Relaxed surfaces of SrLa2Si2S2 (R-3m)

Miller indices refer to the conventional cell with roughly a = 4.2 Å, c = 34.2 Å. A slab's termination, or an adsorbate's site, needn't be the most stable one. Unless it was free, the lattice is the bulk crystal's, which may come from another functional.

A (10-17) slab (8 La, 8 S, 8 Si and 4 Sr atoms), relaxed in r2SCAN:
28
Lattice="4.1633 0 0 -2.0816 14.1991 0 0 0 25.2299" pbc="T T F"
Si 2.082 4.09 7.969
S 0 13.918 8.122
La 0 1.886 8.234
Sr 2.082 11.691 8.209
S 0 9.567 8.251
Si 0 5.077 8.564
La 2.082 7.389 8.582
Si 0 6.287 10.736
S 0 1.79 11.112
La 2.082 4.028 11.099
S 2.082 11.704 11.125
Sr 0 13.825 11.123
La 0 9.456 11.322
Si 2.082 7.117 11.61
Si 2.082 8.464 13.62
La 0 6.124 13.908
Sr 0 1.756 14.107
S 2.082 3.877 14.105
La 2.082 11.552 14.131
S 0 13.791 14.118
Si 0 9.294 14.494
La 2.082 8.191 16.648
Si 0 10.504 16.666
Sr 2.082 3.89 17.021
S 0 6.014 16.979
La 0 13.695 16.996
S 0 1.663 17.108
Si 2.082 11.491 17.261

A (10-14) slab (8 La, 8 S, 8 Si and 4 Sr atoms), relaxed in r2SCAN:
28
Lattice="4.1633 0 0 0 12.4076 0 0 0 27.8875" pbc="T T F"
Si 0 10.728 7.996
La 2.082 0.533 8.307
S 0 2.692 8.532
Sr 2.082 4.782 8.941
S 0 6.854 9.36
La 2.082 9.036 9.665
Si 0 11.322 10.201
Si 2.082 12.045 11.177
La 0 1.971 11.505
S 2.082 4.145 11.82
Sr 0 6.239 12.252
S 2.082 8.335 12.687
La 0 10.468 13.152
Si 2.082 0.394 13.431
Si 0 1.003 14.456
La 2.082 3.337 14.735
S 0 5.469 15.2
Sr 2.082 7.566 15.635
S 0 9.659 16.067
La 2.082 11.833 16.383
Si 0 1.76 16.71
Si 2.082 2.483 17.687
La 0 4.768 18.222
S 2.082 6.951 18.527
Sr 0 9.022 18.946
S 2.082 11.112 19.356
La 0 0.864 19.581
Si 2.082 3.076 19.892

A (1 0 -1 10) slab (20 La, 20 S, 20 Si and 10 Sr atoms), relaxed in r2SCAN:
70
Lattice="8.3265 0 0 0 16.5915 0 0 0 28.0684" pbc="T T F"
Sr 8.325 11.302 7.838
S 2.04 9.54 8.259
S 6.285 9.542 8.264
Si 4.164 4.252 8.87
Si 8.325 4.258 8.878
La 8.325 7.529 8.933
La 4.165 7.607 8.904
Si 2.092 5.316 9.316
Si 6.234 5.317 9.321
La 2.079 2.151 9.528
La 6.247 2.153 9.53
S 4.163 0.013 9.778
S 0 16.577 9.763
Sr 2.122 14.48 10.299
Sr 6.205 14.48 10.297
S 0 12.385 10.494
S 4.164 12.39 10.711
Si 2.082 6.917 11.245
La 2.116 10.171 11.211
La 6.212 10.167 11.223
Si 6.244 6.926 11.256
Si 0.002 7.917 11.945
Si 4.161 7.909 11.946
La 0 4.753 11.975
La 4.163 4.756 11.969
S 2.082 2.563 12.371
S 6.245 2.564 12.375
Sr 0 0.457 12.754
Sr 4.164 0.46 12.767
S 2.074 14.961 13.126
S 6.253 14.96 13.125
Si 0.001 9.589 13.671
Si 4.163 9.577 13.69
La 4.164 12.788 13.691
La 8.325 12.785 13.697
La 2.081 7.337 14.377
La 6.246 7.34 14.371
Si 2.082 10.547 14.379
Si 6.244 10.535 14.397
S 4.171 5.163 14.942
S 8.319 5.164 14.944
Sr 2.081 3.073 15.301
Sr 6.245 3.076 15.314
S 0 0.969 15.693
S 4.163 0.97 15.698
Si 2.083 12.216 16.122
Si 6.243 12.208 16.124
La 2.082 15.369 16.099
La 6.244 15.371 16.094
La 0.033 9.957 16.846
Si 0 13.198 16.812
Si 4.163 13.207 16.823
La 4.129 9.954 16.857
S 2.081 7.734 17.358
S 6.245 7.74 17.574
Sr 0.04 5.644 17.771
Sr 4.123 5.644 17.77
S 2.082 3.52 18.29
S 6.245 3.547 18.305
La 4.166 1.382 18.54
La 8.324 1.38 18.538
Si 0.011 14.808 18.747
Si 4.153 14.809 18.752
La 6.247 12.595 19.136
La 2.08 12.517 19.164
Si 2.081 15.873 19.199
Si 6.246 15.866 19.191
S 4.205 10.585 19.809
S 8.287 10.583 19.805
Sr 6.246 8.823 20.23
